Relaxed structures from a DFT study of AlCl3 adsorbed on bare InAs(110)

They can include metastable forms and reference structures, such as a clean host or a free molecule. Learned potentials proposed many of the starting structures, and made any amorphous part.

A slab (1 Al, 30 As, 3 Cl and 30 In atoms), relaxed in r2SCAN+rVV10 with the first 24 atoms held:
64
Lattice="12.9027 0 0 0 12.1648 0 0 0 30" pbc="T T F"
As 2.15 1.718 5.001
As 6.451 1.719 5
As 10.752 1.718 5.001
As 2.151 7.801 5
As 6.451 7.801 5
As 10.752 7.801 5
In 0 0.429 5.724
In 4.301 0.43 5.723
In 8.601 0.43 5.723
In 0 6.512 5.723
In 4.301 6.512 5.723
In 8.602 6.512 5.723
In 2.15 3.001 7.326
In 6.451 3 7.326
In 10.753 3.001 7.326
In 2.151 9.083 7.326
In 6.451 9.083 7.326
In 10.752 9.083 7.326
As 0 4.536 7.421
As 4.301 4.535 7.42
As 8.602 4.535 7.42
As 0 10.617 7.421
As 4.301 10.618 7.421
As 8.602 10.618 7.421
As 6.449 1.504 9.524
As 2.134 1.545 9.569
As 10.764 1.545 9.569
In 4.289 6.102 9.553
In 8.608 6.102 9.552
In 12.9 6.073 9.575
As 2.138 7.639 9.567
As 6.449 7.644 9.566
As 10.76 7.639 9.567
In 12.9 12.132 9.584
In 4.273 12.154 9.565
In 8.625 12.154 9.565
In 6.445 3.096 11.621
As 12.897 4.542 11.731
As 4.281 4.57 11.681
As 8.61 4.57 11.68
As 4.292 10.593 11.701
As 8.599 10.593 11.7
As 12.897 10.575 11.727
In 2.151 3.018 11.789
In 10.74 3.018 11.789
In 6.445 9.042 11.843
In 2.152 9.025 11.851
In 10.739 9.025 11.85
In 4.122 0.371 13.4
In 8.767 0.37 13.399
In 12.896 0.405 13.391
In 12.896 6.502 13.468
In 4.347 6.379 13.582
In 8.541 6.378 13.581
As 6.445 1.562 13.81
As 2.095 1.762 14.154
As 10.794 1.761 14.153
As 2.171 7.747 14.166
As 10.717 7.746 14.165
As 6.444 7.824 14.151
Cl 4.665 4.439 15.561
Cl 8.235 4.436 15.557
Al 6.449 3.167 15.667
Cl 6.457 2.136 17.499

A slab (30 As and 30 In atoms), relaxed in r2SCAN+rVV10 with the first 24 atoms held:
60
Lattice="12.9027 0 0 0 12.1648 0 0 0 26" pbc="T T F"
As 2.15 1.718 5.001
As 6.451 1.719 5
As 10.752 1.718 5.001
As 2.151 7.801 5
As 6.451 7.801 5
As 10.752 7.801 5
In 0 0.429 5.724
In 4.301 0.43 5.723
In 8.601 0.43 5.723
In 0 6.512 5.723
In 4.301 6.512 5.723
In 8.602 6.512 5.723
In 2.15 3.001 7.326
In 6.451 3 7.326
In 10.753 3.001 7.326
In 2.151 9.083 7.326
In 6.451 9.083 7.326
In 10.752 9.083 7.326
As 0 4.536 7.421
As 4.301 4.535 7.42
As 8.602 4.535 7.42
As 0 10.617 7.421
As 4.301 10.618 7.421
As 8.602 10.618 7.421
As 2.151 1.547 9.561
As 6.451 1.549 9.563
As 10.752 1.547 9.561
In 0 6.075 9.567
In 4.301 6.077 9.565
In 8.602 6.077 9.565
As 2.15 7.628 9.56
As 6.451 7.629 9.562
As 10.753 7.628 9.561
In 0 12.161 9.565
In 4.302 12.161 9.565
In 8.601 12.161 9.565
As 0 4.535 11.712
As 4.3 4.535 11.709
As 8.603 4.535 11.709
As 0 10.614 11.706
As 4.301 10.616 11.708
As 8.602 10.616 11.708
In 2.15 3 11.796
In 6.452 3.003 11.799
In 10.752 3 11.796
In 2.151 9.081 11.794
In 6.451 9.082 11.796
In 10.752 9.081 11.794
In 0 0.428 13.4
In 4.301 0.431 13.401
In 8.603 0.431 13.401
In 0 6.517 13.405
In 4.3 6.514 13.403
In 8.603 6.514 13.403
As 2.149 1.717 14.123
As 6.452 1.718 14.123
As 10.754 1.718 14.123
As 2.151 7.805 14.123
As 6.452 7.801 14.124
As 10.752 7.806 14.124
